Relaxed structures: P6/mmm ThNi2(10-10) on P42/mnm GeO2(100)

5 cells of ThNi2(10-10) on 6 of GeO2(100), with [1-21-6] along [001]; the film is strained by +3.1% and −3.7% in the plane and +1.1% along its normal. The learned potential PET-MAD placed the film on the substrate, for up to three pairs of terminations. DFT then relaxed up to 6 Å on each side of the interface, with the rest of the substrate held and the rest of the film rigid, and the same atoms of each slab alone.

The interface (48 Ge, 40 Ni, 96 O and 20 Th atoms), relaxed in r2SCAN+rVV10:
204
Lattice="8.6258 0 0 0 8.7991 0 0 0 46.08" pbc="T T F"
O 2.874 1.603 6.992
O 5.75 1.603 6.992
O 8.625 1.603 6.992
O 2.874 6.002 6.992
O 5.75 6.002 6.992
O 8.625 6.002 6.992
Ge 1.437 2.125 7.964
Ge 4.312 2.125 7.964
Ge 7.187 2.125 7.964
Ge 1.437 6.524 7.964
Ge 4.312 6.524 7.964
Ge 7.187 6.524 7.964
O 0 3.203 8.734
O 2.876 3.203 8.734
O 5.751 3.203 8.734
O 0 7.603 8.734
O 2.876 7.603 8.734
O 5.751 7.603 8.734
O 1.438 0.923 9.348
O 4.313 0.923 9.348
O 7.188 0.923 9.348
O 1.438 5.323 9.348
O 4.313 5.323 9.348
O 7.188 5.323 9.348
Ge 0 0.002 10.162
Ge 2.875 0.002 10.162
Ge 5.751 0.002 10.162
Ge 0 4.402 10.162
Ge 2.875 4.402 10.162
Ge 5.751 4.402 10.162
O 1.438 3.545 11.007
O 4.313 3.545 11.007
O 7.189 3.545 11.007
O 1.438 7.944 11.007
O 4.313 7.944 11.007
O 7.189 7.944 11.007
O 0 1.345 11.514
O 2.875 1.345 11.514
O 5.751 1.345 11.514
O 0 5.744 11.514
O 2.875 5.744 11.514
O 5.751 5.744 11.514
Ge 1.438 2.2 12.365
Ge 4.313 2.2 12.365
Ge 7.188 2.2 12.365
Ge 1.438 6.599 12.365
Ge 4.313 6.599 12.365
Ge 7.188 6.599 12.365
O 0 3.055 13.221
O 2.875 3.055 13.221
O 5.751 3.055 13.221
O 0 7.455 13.221
O 2.875 7.455 13.221
O 5.751 7.455 13.221
O 1.438 0.856 13.709
O 4.313 0.856 13.709
O 7.188 0.856 13.709
O 1.438 5.255 13.709
O 4.313 5.255 13.709
O 7.188 5.255 13.709
Ge 0 0 14.565
Ge 2.875 0 14.565
Ge 5.751 0 14.565
Ge 0 4.4 14.565
Ge 2.875 4.4 14.565
Ge 5.751 4.4 14.565
O 1.438 3.544 15.421
O 4.313 3.544 15.421
O 7.188 3.544 15.421
O 1.438 7.943 15.421
O 4.313 7.943 15.421
O 7.188 7.943 15.421
O 0 1.344 15.909
O 2.875 1.344 15.909
O 5.751 1.344 15.909
O 0 5.744 15.909
O 2.875 5.744 15.909
O 5.751 5.744 15.909
Ge 1.438 2.2 16.765
Ge 4.313 2.2 16.765
Ge 7.188 2.2 16.765
Ge 1.438 6.599 16.765
Ge 4.313 6.599 16.765
Ge 7.188 6.599 16.765
O 0 3.055 17.62
O 2.875 3.055 17.62
O 5.751 3.055 17.62
O 0 7.455 17.62
O 2.875 7.455 17.62
O 5.751 7.455 17.62
O 1.438 0.856 18.109
O 4.313 0.856 18.109
O 7.188 0.856 18.109
O 1.438 5.255 18.109
O 4.313 5.255 18.109
O 7.188 5.255 18.109
Ge 0 0 18.965
Ge 2.875 0 18.965
Ge 5.751 0 18.965
Ge 0 4.4 18.965
Ge 2.875 4.4 18.965
Ge 5.751 4.4 18.965
O 1.446 3.541 19.82
O 4.313 3.549 19.824
O 7.191 3.545 19.819
O 1.442 7.94 19.826
O 4.302 7.945 19.803
O 7.19 7.923 19.803
O 5.788 1.333 20.34
O 8.617 1.29 20.311
O 2.883 1.353 20.321
O 0.024 5.743 20.342
O 2.86 5.744 20.335
O 5.743 5.724 20.309
Ge 4.336 2.194 21.108
Ge 4.287 6.607 21.125
Ge 7.201 6.591 21.133
Ge 1.391 2.209 21.184
Ge 7.255 2.211 21.212
Ge 1.438 6.633 21.222
O 5.721 7.505 21.888
O 2.901 3.05 22.042
O 5.767 3.081 21.994
O 2.888 7.542 22.039
O 0.01 3.011 22.055
O 8.607 7.479 22.068
O 1.471 0.883 22.506
O 4.318 5.364 22.538
O 4.395 0.998 22.569
O 7.142 5.413 22.575
O 7.132 0.896 22.7
O 1.518 5.387 22.651
Ge 5.784 4.387 23.219
Ge 2.941 0.19 23.298
Ge 2.894 4.333 23.289
Ge 5.733 8.626 23.268
Ge 8.583 8.765 23.536
Ge 8.566 5.218 24.011
O 4.283 8.043 24.229
O 6.892 7.767 24.313
O 4.402 3.894 24.373
O 7.041 3.923 24.47
O 1.727 3.933 24.638
O 2.651 1.045 24.867
Th 0.917 1.99 26.083
Th 7.635 7.241 26.441
Th 4.099 0.048 26.511
Th 5.845 3.601 26.493
Th 2.431 5.33 26.597
Ni 6.758 1.045 27.253
Ni 5.149 6.229 27.449
Ni 1.534 7.951 27.358
Ni 8.556 4.485 27.495
Ni 3.143 2.783 27.602
Ni 2.318 0.905 28.646
Ni 7.632 2.708 28.63
Ni 5.975 8.091 28.673
Ni 4.166 4.547 28.76
Ni 0.735 6.268 28.775
Th 8.455 0.12 29.846
Th 4.996 1.844 29.948
Th 1.527 3.584 29.935
Th 6.734 5.377 29.941
Th 3.29 7.122 29.968
Ni 2.399 0.944 30.999
Ni 7.563 2.712 30.987
Ni 5.86 7.993 31.027
Ni 4.133 4.457 31.078
Ni 0.672 6.236 31.077
Ni 6.699 0.954 32.306
Ni 3.249 2.714 32.306
Ni 8.424 4.474 32.306
Ni 4.974 6.234 32.306
Ni 1.524 7.993 32.306
Th 4.113 0.072 33.47
Th 0.662 1.832 33.47
Th 5.838 3.592 33.47
Th 2.387 5.352 33.47
Th 7.563 7.111 33.47
Ni 6.695 0.945 34.608
Ni 3.245 2.705 34.608
Ni 8.42 4.465 34.608
Ni 4.97 6.225 34.608
Ni 1.52 7.985 34.608
Ni 2.383 0.944 35.752
Ni 7.558 2.704 35.752
Ni 4.108 4.464 35.752
Ni 0.657 6.224 35.752
Ni 5.833 7.984 35.752
Th 8.425 0.06 37.112
Th 4.975 1.82 37.112
Th 1.525 3.579 37.112
Th 6.7 5.339 37.112
Th 3.25 7.099 37.112
Ni 2.385 0.936 38.042
Ni 7.561 2.696 38.042
Ni 4.11 4.455 38.042
Ni 0.66 6.215 38.042
Ni 5.835 7.975 38.042
Ni 6.706 0.933 39.127
Ni 3.255 2.693 39.127
Ni 8.431 4.453 39.127
Ni 4.981 6.213 39.127
Ni 1.53 7.972 39.127

The strained slab of P6/mmm ThNi2(10-10) alone (40 Ni and 20 Th atoms), relaxed in r2SCAN+rVV10:
60
Lattice="8.6258 0 0 0 8.7991 0 0 0 25.6" pbc="T T F"
Th 4.179 0.07 6.544
Th 0.728 1.83 6.543
Th 5.904 3.59 6.543
Th 2.453 5.349 6.543
Th 7.629 7.109 6.544
Ni 6.766 0.949 7.049
Ni 3.316 2.709 7.042
Ni 8.491 4.469 7.042
Ni 5.04 6.228 7.048
Ni 1.59 7.988 7.051
Ni 2.455 0.949 8.575
Ni 7.631 2.709 8.574
Ni 4.177 4.465 8.574
Ni 0.726 6.224 8.575
Ni 5.904 7.986 8.575
Th 8.498 0.073 9.812
Th 5.048 1.832 9.812
Th 1.597 3.592 9.812
Th 6.772 5.352 9.812
Th 3.322 7.111 9.812
Ni 2.465 0.961 10.95
Ni 7.641 2.72 10.95
Ni 4.191 4.48 10.95
Ni 0.741 6.24 10.95
Ni 5.916 8 10.95
Ni 6.78 0.96 12.214
Ni 3.33 2.72 12.214
Ni 8.505 4.48 12.214
Ni 5.055 6.24 12.214
Ni 1.605 8 12.214
Th 4.194 0.078 13.378
Th 0.743 1.838 13.378
Th 5.919 3.598 13.378
Th 2.469 5.358 13.378
Th 7.644 7.117 13.378
Ni 6.776 0.951 14.516
Ni 3.326 2.711 14.516
Ni 8.502 4.471 14.516
Ni 5.051 6.231 14.516
Ni 1.601 7.991 14.516
Ni 2.464 0.951 15.66
Ni 7.639 2.71 15.66
Ni 4.189 4.47 15.66
Ni 0.739 6.23 15.66
Ni 5.914 7.99 15.66
Th 8.507 0.066 17.02
Th 5.056 1.826 17.02
Th 1.606 3.586 17.02
Th 6.782 5.345 17.02
Th 3.331 7.105 17.02
Ni 2.466 0.942 17.951
Ni 7.642 2.702 17.951
Ni 4.191 4.462 17.951
Ni 0.741 6.221 17.951
Ni 5.917 7.981 17.951
Ni 6.787 0.939 19.035
Ni 3.337 2.699 19.035
Ni 8.512 4.459 19.035
Ni 5.062 6.219 19.035
Ni 1.611 7.979 19.035

The strained slab of P6/mmm ThNi2(10-10) alone (40 Ni and 20 Th atoms), relaxed in r2SCAN+rVV10:
60
Lattice="8.6258 0 0 0 8.7991 0 0 0 25.92" pbc="T T F"
Ni 0.659 2.194 6.506
Ni 7.051 3.378 6.502
Ni 4.582 8.4 6.538
Ni 3.12 5.949 6.554
Ni 8.157 7.188 6.634
Th 7.253 0.972 7.716
Th 3.848 2.801 7.693
Th 0.451 4.616 7.715
Th 5.59 6.281 7.704
Th 2.107 8.104 7.695
Ni 1.414 1.879 8.663
Ni 6.29 3.72 8.653
Ni 4.714 0.231 8.763
Ni 2.979 5.385 8.795
Ni 8.165 7.198 8.923
Ni 0.445 0.241 10.043
Ni 5.552 1.989 10.04
Ni 2.148 3.612 10.044
Ni 7.261 5.356 10.043
Ni 3.854 7.215 10.029
Th 3.008 1.047 11.189
Th 8.168 2.81 11.205
Th 4.707 4.578 11.191
Th 1.263 6.321 11.211
Th 6.449 8.104 11.21
Ni 0.412 0.184 12.386
Ni 5.587 1.944 12.386
Ni 2.137 3.703 12.386
Ni 7.312 5.463 12.386
Ni 3.862 7.223 12.386
Ni 4.724 0.185 13.615
Ni 1.273 1.945 13.615
Ni 6.449 3.705 13.615
Ni 2.998 5.465 13.615
Ni 8.174 7.225 13.615
Th 7.309 1.056 14.752
Th 3.858 2.816 14.752
Th 0.408 4.575 14.752
Th 5.583 6.335 14.752
Th 2.133 8.095 14.752
Ni 4.721 0.174 15.946
Ni 1.271 1.934 15.946
Ni 6.446 3.693 15.946
Ni 2.996 5.453 15.946
Ni 8.171 7.213 15.946
Ni 0.408 0.171 17.153
Ni 5.584 1.93 17.153
Ni 2.134 3.69 17.153
Ni 7.309 5.45 17.153
Ni 3.859 7.21 17.153
Th 2.991 1.034 18.345
Th 8.167 2.794 18.345
Th 4.717 4.554 18.345
Th 1.266 6.314 18.345
Th 6.442 8.074 18.345
Ni 0.387 0.144 19.409
Ni 5.562 1.904 19.409
Ni 2.112 3.664 19.409
Ni 7.287 5.424 19.409
Ni 3.837 7.184 19.409

The interface (48 Ge, 40 Ni, 96 O and 20 Th atoms), relaxed in r2SCAN+rVV10:
204
Lattice="8.6258 0 0 0 8.7991 0 0 0 44.8" pbc="T T F"
O 2.874 1.603 6.848
O 5.75 1.603 6.848
O 8.625 1.603 6.848
O 2.874 6.002 6.848
O 5.75 6.002 6.848
O 8.625 6.002 6.848
Ge 1.437 2.125 7.82
Ge 4.312 2.125 7.82
Ge 7.187 2.125 7.82
Ge 1.437 6.524 7.82
Ge 4.312 6.524 7.82
Ge 7.187 6.524 7.82
O 0 3.203 8.591
O 2.876 3.203 8.591
O 5.751 3.203 8.591
O 0 7.603 8.591
O 2.876 7.603 8.591
O 5.751 7.603 8.591
O 1.438 0.923 9.205
O 4.313 0.923 9.205
O 7.188 0.923 9.205
O 1.438 5.323 9.205
O 4.313 5.323 9.205
O 7.188 5.323 9.205
Ge 0 0.002 10.019
Ge 2.875 0.002 10.019
Ge 5.751 0.002 10.019
Ge 0 4.402 10.019
Ge 2.875 4.402 10.019
Ge 5.751 4.402 10.019
O 1.438 3.545 10.863
O 4.313 3.545 10.863
O 7.189 3.545 10.863
O 1.438 7.944 10.863
O 4.313 7.944 10.863
O 7.189 7.944 10.863
O 0 1.345 11.371
O 2.875 1.345 11.371
O 5.751 1.345 11.371
O 0 5.744 11.371
O 2.875 5.744 11.371
O 5.751 5.744 11.371
Ge 1.438 2.2 12.222
Ge 4.313 2.2 12.222
Ge 7.188 2.2 12.222
Ge 1.438 6.599 12.222
Ge 4.313 6.599 12.222
Ge 7.188 6.599 12.222
O 0 3.055 13.077
O 2.875 3.055 13.077
O 5.751 3.055 13.077
O 0 7.455 13.077
O 2.875 7.455 13.077
O 5.751 7.455 13.077
O 1.438 0.856 13.566
O 4.313 0.856 13.566
O 7.188 0.856 13.566
O 1.438 5.255 13.566
O 4.313 5.255 13.566
O 7.188 5.255 13.566
Ge 0 0 14.421
Ge 2.875 0 14.421
Ge 5.751 0 14.421
Ge 0 4.4 14.421
Ge 2.875 4.4 14.421
Ge 5.751 4.4 14.421
O 1.438 3.544 15.277
O 4.313 3.544 15.277
O 7.188 3.544 15.277
O 1.438 7.943 15.277
O 4.313 7.943 15.277
O 7.188 7.943 15.277
O 0 1.344 15.766
O 2.875 1.344 15.766
O 5.751 1.344 15.766
O 0 5.744 15.766
O 2.875 5.744 15.766
O 5.751 5.744 15.766
Ge 1.438 2.2 16.621
Ge 4.313 2.2 16.621
Ge 7.188 2.2 16.621
Ge 1.438 6.599 16.621
Ge 4.313 6.599 16.621
Ge 7.188 6.599 16.621
O 0 3.055 17.477
O 2.875 3.055 17.477
O 5.751 3.055 17.477
O 0 7.455 17.477
O 2.875 7.455 17.477
O 5.751 7.455 17.477
O 1.438 0.856 17.965
O 4.313 0.856 17.965
O 7.188 0.856 17.965
O 1.438 5.255 17.965
O 4.313 5.255 17.965
O 7.188 5.255 17.965
Ge 0 0 18.821
Ge 2.875 0 18.821
Ge 5.751 0 18.821
Ge 0 4.4 18.821
Ge 2.875 4.4 18.821
Ge 5.751 4.4 18.821
O 1.431 3.531 19.679
O 4.316 3.517 19.662
O 7.189 3.556 19.683
O 1.429 7.943 19.66
O 4.317 7.948 19.656
O 7.192 7.928 19.67
O 2.858 1.322 20.192
O 5.777 1.34 20.177
O 8.618 1.351 20.201
O 0.023 5.721 20.198
O 2.884 5.702 20.166
O 5.709 5.729 20.177
Ge 4.319 2.153 20.982
Ge 7.178 6.542 20.987
Ge 1.492 6.641 21.031
Ge 4.263 6.644 21.031
Ge 1.408 2.21 21.06
Ge 7.211 2.254 21.051
O 2.893 3.053 21.844
O 2.881 7.49 21.841
O 5.76 7.469 21.817
O 5.73 3.085 21.858
O 8.617 3.149 21.947
O 8.613 7.436 21.859
O 4.385 0.955 22.438
O 7.19 0.955 22.416
O 1.514 5.339 22.432
O 7.096 5.315 22.418
O 1.401 0.961 22.469
O 4.3 5.337 22.509
Ge 2.869 4.309 23.143
Ge 0.014 8.744 23.115
Ge 5.748 8.703 23.128
Ge 5.705 4.314 23.192
Ge 0.058 4.592 23.351
Ge 2.966 0.452 23.71
O 4.393 8.006 24.145
O 7.192 8.095 24.131
O 1.591 3.608 24.213
O 4.205 3.583 24.195
O 1.308 8.012 24.191
O 6.888 3.683 24.379
Ni 3.213 2.144 25.328
Ni 4.367 6.508 25.306
Ni 7.183 0.755 25.404
Ni 7.854 5.119 25.43
Ni 0.738 6.917 25.649
Ni 1.534 0.36 25.784
Ni 3.958 4.33 26.046
Ni 7.034 2.929 26.132
Th 1.143 3.658 26.631
Ni 5.61 8.072 26.576
Th 4.916 1.771 27.434
Th 2.862 7.083 27.376
Th 8.165 0.068 27.629
Ni 2.292 1.538 27.599
Th 6.06 5.387 27.601
Ni 0.076 5.896 27.628
Ni 3.579 4.19 28.38
Ni 7.353 2.924 28.496
Ni 5.448 7.935 28.875
Ni 1.746 0.252 29.412
Ni 0.781 6.996 29.545
Ni 8.211 4.73 29.737
Ni 6.448 1.103 29.798
Ni 2.836 2.465 29.781
Ni 4.46 5.963 29.777
Th 3.774 0.011 31
Th 0.324 1.771 31
Th 5.499 3.531 31
Th 2.049 5.291 31
Th 7.224 7.051 31
Ni 6.362 0.892 32.164
Ni 2.911 2.651 32.164
Ni 8.087 4.411 32.164
Ni 4.636 6.171 32.164
Ni 1.186 7.931 32.164
Ni 2.043 0.894 33.406
Ni 7.219 2.654 33.406
Ni 3.769 4.414 33.406
Ni 0.318 6.173 33.406
Ni 5.494 7.933 33.406
Th 8.086 0.009 34.498
Th 4.636 1.768 34.498
Th 1.185 3.528 34.498
Th 6.361 5.288 34.498
Th 2.91 7.048 34.498
Ni 2.052 0.883 35.76
Ni 7.228 2.643 35.76
Ni 3.777 4.403 35.76
Ni 0.327 6.163 35.76
Ni 5.503 7.923 35.76
Ni 6.359 0.885 37.188
Ni 2.909 2.645 37.188
Ni 8.084 4.405 37.188
Ni 4.634 6.165 37.188
Ni 1.183 7.924 37.188
Th 3.781 0.008 37.815
Th 0.33 1.768 37.815
Th 5.506 3.528 37.815
Th 2.055 5.287 37.815
Th 7.231 7.047 37.815

The strained slab of P6/mmm ThNi2(10-10) alone (40 Ni and 20 Th atoms), relaxed in r2SCAN+rVV10:
60
Lattice="8.6258 0 0 0 8.7991 0 0 0 25.6" pbc="T T F"
Ni 5.643 1.255 6.633
Ni 3.33 1.107 7.044
Ni 4.499 3.442 6.989
Ni 1.284 0.115 7.069
Ni 3.883 5.739 7.062
Th 1.723 3.267 7.226
Ni 6.892 3.018 7.407
Ni 0.199 6.767 7.403
Ni 4.884 8.005 7.484
Ni 8.443 4.603 8.267
Th 7.836 0.24 8.485
Th 6.066 5.577 8.498
Th 2.604 7.231 8.793
Th 4.717 1.94 9.088
Ni 1.756 1.399 9.319
Ni 3.578 4.463 9.278
Ni 7.774 2.687 9.576
Ni 0.156 6.436 9.778
Ni 5.398 8.038 9.847
Ni 1.289 3.913 9.901
Ni 7.876 4.628 10.937
Ni 4.513 6.113 10.928
Ni 1.143 8.31 10.928
Ni 6.553 1.036 10.959
Ni 2.957 2.76 11.008
Th 3.774 0.177 12.135
Th 0.324 1.937 12.135
Th 5.499 3.697 12.135
Th 2.049 5.457 12.135
Th 7.224 7.217 12.135
Ni 6.361 1.058 13.299
Ni 2.911 2.817 13.299
Ni 8.086 4.577 13.299
Ni 4.636 6.337 13.299
Ni 1.186 8.097 13.299
Ni 2.043 1.06 14.541
Ni 7.219 2.82 14.541
Ni 3.768 4.58 14.541
Ni 0.318 6.34 14.541
Ni 5.494 8.099 14.541
Th 8.085 0.175 15.634
Th 4.635 1.934 15.634
Th 1.185 3.694 15.634
Th 6.36 5.454 15.634
Th 2.91 7.214 15.634
Ni 2.052 1.049 16.895
Ni 7.228 2.809 16.895
Ni 3.777 4.569 16.895
Ni 0.327 6.329 16.895
Ni 5.502 8.088 16.895
Ni 6.359 1.051 18.323
Ni 2.908 2.811 18.323
Ni 8.084 4.571 18.323
Ni 4.634 6.331 18.323
Ni 1.183 8.09 18.323
Th 3.78 0.174 18.95
Th 0.33 1.934 18.95
Th 5.505 3.694 18.95
Th 2.055 5.454 18.95
Th 7.231 7.213 18.95
